Relaxed structures from a DFT study of B on Ga's site at the perfect basal screw dislocation in GaN (P63mc)

They can include metastable forms and reference structures, such as a clean host or a free molecule. Learned potentials proposed many of the starting structures, and made any amorphous part.

The defect in the perfect supercell (BGa287N288, charge +2), relaxed in r2SCAN:
576
Lattice="16.5425 -15.5511 0 16.5425 15.5511 0 0 0 12.7345" pbc="T T T"
Ga 14.705 -12.966 0.001
N 20.199 -11.064 0
N 14.704 -11.017 0
Ga 12.868 -10.374 -0.001
Ga 18.38 -10.384 -0.001
N 12.867 -8.422 0
N 18.381 -8.432 0
N 23.895 -8.423 0
Ga 9.188 -7.78 0.001
Ga 14.709 -7.792 0.001
Ga 20.218 -7.787 0.001
N 9.185 -5.826 0
N 14.705 -5.837 0
N 20.218 -5.834 0
N 25.735 -5.829 0
Ga 7.347 -5.184 -0.001
Ga 12.866 -5.193 -0.001
Ga 18.38 -5.193 -0.001
Ga 23.895 -5.193 -0.001
N 7.344 -3.232 0
N 12.864 -3.239 0
N 18.381 -3.24 0
N 23.898 -3.239 0
N 29.417 -3.234 0
Ga 9.182 -2.596 0.001
Ga 14.703 -2.599 0.001
Ga 20.22 -2.6 0.001
Ga 25.737 -2.598 0.001
Ga 3.618 -2.54 0.001
N 3.406 -0.554 0
N 9.17 -0.643 0
N 14.7 -0.646 0
N 20.22 -0.646 0
N 25.739 -0.645 0
N 31.252 -0.644 0
Ga 7.328 -0.002 -0.001
Ga 12.861 -0.006 -0.001
Ga 18.38 -0.006 -0.001
Ga 23.899 -0.006 -0.001
Ga 29.419 -0.003 -0.001
N 1.838 1.674 0
N 7.347 1.948 0
N 12.864 1.947 0
N 18.381 1.947 0
N 23.897 1.947 0
N 29.411 1.948 0
Ga 3.636 2.515 0.001
Ga 9.185 2.586 0.001
Ga 14.703 2.586 0.001
Ga 20.22 2.587 0.001
Ga 25.736 2.586 0.001
N 9.188 4.539 0
N 14.704 4.539 0
N 20.219 4.54 0
N 25.733 4.54 0
Ga 7.349 5.175 -0.001
Ga 12.867 5.181 -0.001
Ga 18.38 5.18 -0.001
Ga 23.894 5.181 -0.001
N 12.87 7.136 0
N 18.38 7.132 0
N 23.892 7.135 0
Ga 9.19 7.769 0.001
Ga 14.709 7.78 0.001
Ga 20.22 7.771 0.001
N 14.713 9.737 0
N 20.218 9.721 0
Ga 12.871 10.365 -0.001
Ga 18.38 10.351 -0.001
N 18.38 12.284 0
Ga 14.71 12.961 0.001
N 1.055 -0.554 1.362
Ga 32.232 -0.001 1.541
Ga 17.491 13.012 1.545
N 15.628 -13.607 1.586
Ga 17.482 -13.037 1.56
N 17.472 -11.065 1.575
N 11.948 -11.013 1.592
Ga 15.636 -10.395 1.587
Ga 21.128 -10.394 1.583
N 10.108 -8.42 1.592
N 15.629 -8.437 1.592
N 21.135 -8.436 1.588
Ga 11.948 -7.782 1.592
Ga 17.462 -7.787 1.592
Ga 22.972 -7.788 1.592
N 6.424 -5.819 1.591
N 11.945 -5.829 1.591
N 17.462 -5.834 1.591
N 22.975 -5.833 1.592
Ga 10.106 -5.188 1.59
Ga 15.623 -5.193 1.59
Ga 21.137 -5.193 1.591
Ga 26.655 -5.189 1.591
N 4.573 -3.209 1.573
N 10.104 -3.235 1.591
N 15.622 -3.24 1.592
N 21.139 -3.24 1.592
N 26.658 -3.236 1.592
Ga 6.415 -2.589 1.585
Ga 11.943 -2.599 1.592
Ga 17.461 -2.6 1.593
Ga 22.978 -2.599 1.593
Ga 28.497 -2.595 1.592
N 6.373 -0.637 1.571
N 11.938 -0.645 1.591
N 17.46 -0.646 1.592
N 22.979 -0.646 1.592
N 28.5 -0.643 1.591
Ga 4.514 0 1.563
Ga 10.097 -0.005 1.589
Ga 15.621 -0.006 1.591
Ga 21.14 -0.006 1.591
Ga 26.66 -0.006 1.591
N 4.585 1.944 1.592
N 10.105 1.947 1.591
N 15.623 1.947 1.592
N 21.139 1.947 1.592
N 26.655 1.947 1.592
Ga 6.422 2.582 1.589
Ga 11.944 2.587 1.592
Ga 17.461 2.587 1.593
Ga 22.978 2.586 1.593
Ga 28.494 2.586 1.593
N 6.428 4.535 1.59
N 11.947 4.54 1.591
N 17.461 4.54 1.592
N 22.976 4.54 1.591
Ga 10.108 5.178 1.591
Ga 15.623 5.18 1.591
Ga 21.137 5.18 1.592
Ga 26.652 5.178 1.591
N 10.111 7.131 1.592
N 15.623 7.133 1.591
N 21.136 7.133 1.593
Ga 11.949 7.772 1.593
Ga 17.462 7.771 1.594
Ga 22.972 7.777 1.593
N 11.951 9.726 1.591
N 17.462 9.721 1.592
Ga 15.636 10.382 1.589
Ga 21.128 10.382 1.582
N 15.652 12.343 1.586
Ga 1.85 -0.001 3.111
N 18.383 -13.607 3.18
Ga 14.715 -12.969 3.18
N 14.709 -11.017 3.181
N 20.219 -11.017 3.185
Ga 12.871 -10.375 3.181
Ga 18.378 -10.395 3.172
N 12.867 -8.422 3.183
N 18.378 -8.437 3.18
N 23.894 -8.422 3.183
Ga 9.189 -7.78 3.184
Ga 14.707 -7.788 3.182
Ga 20.217 -7.793 3.181
N 9.185 -5.826 3.182
N 14.704 -5.834 3.182
N 20.218 -5.837 3.182
N 25.735 -5.828 3.183
Ga 7.346 -5.184 3.18
Ga 12.866 -5.192 3.182
Ga 18.381 -5.194 3.182
Ga 23.896 -5.191 3.182
N 7.339 -3.23 3.177
N 12.863 -3.238 3.184
N 18.381 -3.24 3.184
N 23.899 -3.238 3.184
N 29.424 -3.23 3.18
Ga 3.673 -2.59 3.183
Ga 9.18 -2.596 3.181
Ga 14.702 -2.599 3.184
Ga 20.22 -2.599 3.185
Ga 25.738 -2.598 3.185
N 3.673 -0.644 3.184
N 9.166 -0.642 3.176
N 14.7 -0.646 3.183
N 20.22 -0.646 3.184
N 25.741 -0.645 3.184
N 31.299 -0.636 3.15
Ga 7.32 -0.006 3.168
Ga 12.86 -0.006 3.182
Ga 18.38 -0.006 3.183
Ga 23.9 -0.006 3.183
Ga 29.441 -0.006 3.169
N 7.343 1.946 3.18
N 12.864 1.947 3.184
N 18.381 1.947 3.184
N 23.898 1.947 3.184
N 29.419 1.946 3.181
Ga 3.676 2.584 3.186
Ga 9.183 2.584 3.183
Ga 14.703 2.587 3.185
Ga 20.22 2.586 3.185
Ga 25.736 2.586 3.185
N 9.187 4.538 3.183
N 14.704 4.54 3.184
N 20.219 4.54 3.184
N 25.733 4.539 3.184
Ga 7.348 5.176 3.181
Ga 12.866 5.18 3.183
Ga 18.381 5.181 3.183
Ga 23.895 5.18 3.182
N 12.869 7.134 3.184
N 18.381 7.134 3.185
N 23.893 7.134 3.183
Ga 9.19 7.77 3.184
Ga 14.707 7.778 3.182
Ga 20.217 7.781 3.183
N 14.711 9.733 3.178
N 20.214 9.738 3.178
Ga 12.873 10.367 3.181
Ga 18.375 10.383 3.173
N 18.371 12.345 3.162
Ga 14.722 12.963 3.177
N 0.933 -0.634 4.737
N 15.626 -13.603 4.775
Ga 17.464 -12.971 4.772
N 11.951 -11.014 4.774
N 17.463 -11.018 4.773
Ga 15.626 -10.377 4.773
Ga 21.136 -10.375 4.774
N 10.109 -8.42 4.775
N 15.624 -8.425 4.776
N 21.137 -8.423 4.775
Ga 11.948 -7.782 4.776
Ga 17.463 -7.789 4.774
Ga 22.976 -7.783 4.776
N 6.43 -5.825 4.774
N 11.944 -5.829 4.775
N 17.462 -5.835 4.774
N 22.977 -5.83 4.775
Ga 10.105 -5.188 4.773
Ga 15.623 -5.194 4.774
Ga 21.138 -5.193 4.774
Ga 26.656 -5.188 4.774
N 4.589 -3.233 4.774
N 10.101 -3.235 4.773
N 15.622 -3.24 4.776
N 21.14 -3.239 4.775
N 26.661 -3.234 4.774
Ga 6.427 -2.595 4.775
Ga 11.942 -2.598 4.775
Ga 17.461 -2.6 4.777
Ga 22.979 -2.599 4.777
Ga 28.502 -2.595 4.774
N 6.424 -0.643 4.774
N 11.936 -0.645 4.773
N 17.459 -0.646 4.775
N 22.981 -0.646 4.776
N 28.515 -0.642 4.767
Ga 4.587 -0.003 4.772
Ga 10.095 -0.006 4.77
Ga 15.62 -0.006 4.775
Ga 21.141 -0.007 4.775
Ga 26.669 -0.006 4.771
Ga 32.18 -0.001 4.765
N 4.593 1.948 4.777
N 10.104 1.946 4.774
N 15.622 1.947 4.776
N 21.14 1.947 4.776
N 26.659 1.946 4.775
Ga 6.431 2.586 4.776
Ga 11.943 2.586 4.776
Ga 17.461 2.587 4.777
Ga 22.978 2.587 4.777
Ga 28.498 2.584 4.774
N 6.432 4.538 4.775
N 11.946 4.539 4.775
N 17.461 4.541 4.776
N 22.976 4.541 4.775
Ga 10.107 5.178 4.774
Ga 15.623 5.182 4.774
Ga 21.137 5.182 4.774
Ga 26.654 5.177 4.774
N 10.111 7.131 4.775
N 15.625 7.137 4.774
N 21.136 7.137 4.774
Ga 11.949 7.772 4.776
Ga 17.464 7.78 4.775
Ga 22.975 7.773 4.776
N 11.953 9.726 4.774
N 17.466 9.735 4.771
Ga 15.626 10.369 4.774
Ga 21.134 10.366 4.773
N 15.628 12.321 4.774
Ga 17.464 12.964 4.767
N 18.379 -13.606 6.367
Ga 14.71 -12.965 6.368
N 14.707 -11.013 6.367
N 20.219 -11.014 6.367
Ga 12.868 -10.375 6.366
Ga 18.38 -10.377 6.366
N 12.866 -8.422 6.367
N 18.381 -8.425 6.367
N 23.896 -8.421 6.368
Ga 9.19 -7.781 6.368
Ga 14.705 -7.784 6.368
Ga 20.218 -7.784 6.368
N 9.187 -5.827 6.367
N 14.703 -5.831 6.367
N 20.219 -5.831 6.367
N 25.737 -5.827 6.367
Ga 7.348 -5.187 6.366
Ga 12.864 -5.19 6.366
Ga 18.38 -5.194 6.366
Ga 23.897 -5.19 6.366
N 7.346 -3.234 6.367
N 12.861 -3.237 6.367
N 18.38 -3.24 6.367
N 23.902 -3.236 6.367
N 29.417 -3.233 6.367
Ga 3.674 -2.593 6.368
Ga 9.185 -2.597 6.368
Ga 14.701 -2.6 6.368
Ga 20.22 -2.6 6.368
Ga 25.742 -2.597 6.368
N 3.673 -0.643 6.367
N 9.182 -0.645 6.367
N 14.698 -0.646 6.367
N 20.22 -0.647 6.367
N 25.749 -0.643 6.367
N 31.267 -0.64 6.367
Ga 1.838 -0.005 6.366
Ga 7.344 -0.005 6.366
Ga 12.857 -0.007 6.366
Ga 18.38 -0.006 6.366
Ga 23.905 -0.007 6.366
Ga 29.425 -0.004 6.366
N 7.349 1.947 6.367
N 12.863 1.947 6.367
N 18.381 1.947 6.367
N 23.9 1.947 6.367
N 29.415 1.947 6.367
Ga 3.674 2.586 6.368
Ga 9.187 2.585 6.368
Ga 14.702 2.587 6.368
Ga 20.219 2.588 6.368
Ga 25.739 2.585 6.368
N 9.19 4.538 6.367
N 14.704 4.542 6.367
N 20.218 4.542 6.367
N 25.735 4.538 6.367
Ga 7.351 5.177 6.366
Ga 12.865 5.179 6.366
Ga 18.379 5.183 6.366
Ga 23.896 5.179 6.366
N 12.868 7.133 6.368
N 18.379 7.138 6.368
N 23.894 7.133 6.368
Ga 9.192 7.77 6.368
Ga 14.707 7.774 6.368
Ga 20.218 7.775 6.368
N 14.709 9.727 6.367
N 20.216 9.729 6.367
Ga 12.87 10.365 6.366
Ga 18.379 10.372 6.366
N 18.376 12.327 6.368
Ga 14.713 12.958 6.368
N 15.626 -13.603 7.96
Ga 17.464 -12.971 7.965
N 11.951 -11.014 7.96
N 17.463 -11.018 7.961
Ga 15.626 -10.377 7.959
Ga 21.136 -10.375 7.958
N 10.109 -8.42 7.96
N 15.624 -8.424 7.959
N 21.137 -8.422 7.96
Ga 11.948 -7.782 7.961
Ga 17.463 -7.789 7.963
Ga 22.976 -7.783 7.961
N 6.43 -5.825 7.96
N 11.944 -5.829 7.959
N 17.462 -5.835 7.96
N 22.977 -5.83 7.959
Ga 10.106 -5.188 7.959
Ga 15.623 -5.194 7.959
Ga 21.138 -5.193 7.959
Ga 26.656 -5.188 7.959
N 4.589 -3.233 7.961
N 10.101 -3.235 7.962
N 15.622 -3.24 7.959
N 21.14 -3.239 7.96
N 26.662 -3.234 7.961
Ga 6.427 -2.595 7.961
Ga 11.942 -2.598 7.961
Ga 17.461 -2.6 7.96
Ga 22.979 -2.599 7.96
Ga 28.502 -2.595 7.963
N 0.933 -0.634 7.998
N 6.424 -0.643 7.96
N 11.936 -0.645 7.961
N 17.459 -0.646 7.958
N 22.981 -0.646 7.958
N 28.515 -0.642 7.967
Ga 4.587 -0.003 7.96
Ga 10.095 -0.007 7.963
Ga 15.62 -0.006 7.958
Ga 21.141 -0.006 7.957
Ga 26.669 -0.006 7.962
Ga 32.18 -0.001 7.968
N 4.593 1.948 7.958
N 10.104 1.946 7.961
N 15.622 1.947 7.959
N 21.14 1.947 7.959
N 26.659 1.946 7.96
Ga 6.431 2.585 7.961
Ga 11.943 2.586 7.961
Ga 17.461 2.587 7.96
Ga 22.978 2.587 7.96
Ga 28.498 2.584 7.962
N 6.432 4.538 7.959
N 11.946 4.539 7.959
N 17.461 4.541 7.958
N 22.976 4.541 7.959
Ga 10.107 5.178 7.959
Ga 15.623 5.182 7.958
Ga 21.137 5.182 7.959
Ga 26.654 5.177 7.959
N 10.111 7.131 7.96
N 15.625 7.137 7.961
N 21.136 7.137 7.961
Ga 11.949 7.772 7.961
Ga 17.464 7.78 7.962
Ga 22.975 7.773 7.96
N 11.953 9.726 7.96
N 17.466 9.735 7.963
Ga 15.626 10.369 7.959
Ga 21.134 10.366 7.96
N 15.628 12.321 7.961
Ga 17.464 12.964 7.97
N 20.219 -11.017 9.549
N 3.673 -0.644 9.55
N 20.22 -0.646 9.55
N 25.74 -0.645 9.55
Ga 18.38 -0.006 9.549
Ga 23.9 -0.006 9.549
Ga 12.866 5.18 9.55
Ga 18.381 5.181 9.549
N 18.383 -13.607 9.555
Ga 14.715 -12.969 9.557
N 14.709 -11.017 9.553
Ga 12.871 -10.375 9.551
Ga 18.378 -10.395 9.56
N 12.867 -8.422 9.552
N 18.378 -8.437 9.555
N 23.894 -8.422 9.552
Ga 9.189 -7.779 9.552
Ga 14.707 -7.788 9.554
Ga 20.217 -7.793 9.555
N 9.185 -5.826 9.552
N 14.704 -5.834 9.552
N 20.218 -5.837 9.552
N 25.735 -5.828 9.551
Ga 7.346 -5.184 9.552
Ga 12.865 -5.191 9.55
Ga 18.381 -5.194 9.55
Ga 23.896 -5.191 9.551
N 7.339 -3.23 9.558
N 12.863 -3.238 9.551
N 18.381 -3.24 9.551
N 23.899 -3.238 9.551
N 29.424 -3.23 9.555
Ga 3.673 -2.59 9.553
Ga 9.18 -2.595 9.555
Ga 14.702 -2.599 9.552
Ga 20.22 -2.599 9.552
Ga 25.738 -2.598 9.552
N 9.167 -0.642 9.558
N 14.7 -0.646 9.551
N 31.3 -0.636 9.584
Ga 1.85 -0.001 9.621
Ga 7.321 -0.006 9.564
Ga 12.86 -0.006 9.551
Ga 29.441 -0.006 9.564
N 7.343 1.946 9.555
N 12.864 1.947 9.552
N 18.381 1.947 9.551
N 23.898 1.947 9.551
N 29.419 1.946 9.554
Ga 3.676 2.585 9.55
Ga 9.183 2.584 9.554
Ga 14.703 2.587 9.552
Ga 20.22 2.586 9.551
Ga 25.736 2.586 9.551
N 9.187 4.538 9.552
N 14.704 4.54 9.55
N 20.219 4.54 9.55
N 25.733 4.539 9.55
Ga 7.348 5.176 9.552
Ga 23.895 5.18 9.55
N 12.869 7.134 9.551
N 18.381 7.134 9.55
N 23.893 7.134 9.553
Ga 9.19 7.77 9.552
Ga 14.707 7.778 9.554
Ga 20.217 7.781 9.554
N 14.712 9.733 9.556
N 20.214 9.738 9.556
Ga 12.873 10.367 9.552
Ga 18.376 10.383 9.56
N 18.371 12.345 9.573
Ga 14.723 12.963 9.56
N 15.628 -13.607 11.149
N 11.948 -11.013 11.142
Ga 15.636 -10.395 11.145
Ga 21.128 -10.394 11.15
N 10.108 -8.419 11.143
N 15.629 -8.436 11.143
N 21.135 -8.436 11.147
Ga 11.948 -7.782 11.144
Ga 17.462 -7.787 11.144
Ga 22.972 -7.788 11.145
N 6.424 -5.819 11.143
N 11.945 -5.829 11.143
N 17.462 -5.834 11.143
N 22.975 -5.833 11.142
Ga 10.106 -5.188 11.142
Ga 15.623 -5.193 11.142
Ga 21.137 -5.193 11.142
Ga 26.655 -5.189 11.142
N 10.104 -3.235 11.144
N 15.622 -3.24 11.143
N 21.139 -3.239 11.143
N 26.658 -3.236 11.143
Ga 11.943 -2.599 11.144
Ga 17.461 -2.6 11.143
Ga 22.978 -2.599 11.144
Ga 28.497 -2.595 11.144
N 11.938 -0.645 11.143
N 17.46 -0.646 11.142
N 22.979 -0.646 11.142
N 28.5 -0.643 11.143
Ga 10.097 -0.005 11.144
Ga 15.621 -0.006 11.142
Ga 21.14 -0.006 11.141
Ga 26.66 -0.006 11.141
N 4.585 1.944 11.143
N 10.105 1.947 11.144
N 15.623 1.947 11.143
N 21.139 1.947 11.143
N 26.655 1.947 11.143
Ga 6.422 2.582 11.147
Ga 11.944 2.587 11.144
Ga 17.461 2.587 11.143
Ga 22.978 2.586 11.143
Ga 28.494 2.586 11.143
N 6.428 4.535 11.144
N 11.947 4.54 11.143
N 17.461 4.54 11.142
N 22.976 4.54 11.142
Ga 10.108 5.178 11.142
Ga 15.622 5.18 11.142
Ga 21.137 5.18 11.141
Ga 26.652 5.178 11.142
N 10.111 7.131 11.143
N 15.623 7.133 11.144
N 21.136 7.133 11.142
Ga 11.949 7.772 11.144
Ga 17.462 7.771 11.142
Ga 22.972 7.777 11.144
N 11.951 9.726 11.143
N 17.462 9.721 11.142
Ga 15.636 10.382 11.143
N 15.652 12.343 11.149
Ga 17.482 -13.037 11.177
N 17.472 -11.065 11.158
N 4.573 -3.208 11.162
Ga 6.415 -2.589 11.151
N 6.374 -0.637 11.163
Ga 4.515 0 11.17
Ga 32.232 0 11.193
Ga 21.128 10.382 11.151
Ga 17.491 13.012 11.191
N 1.055 -0.554 11.372
B 1.839 -0.001 12.732
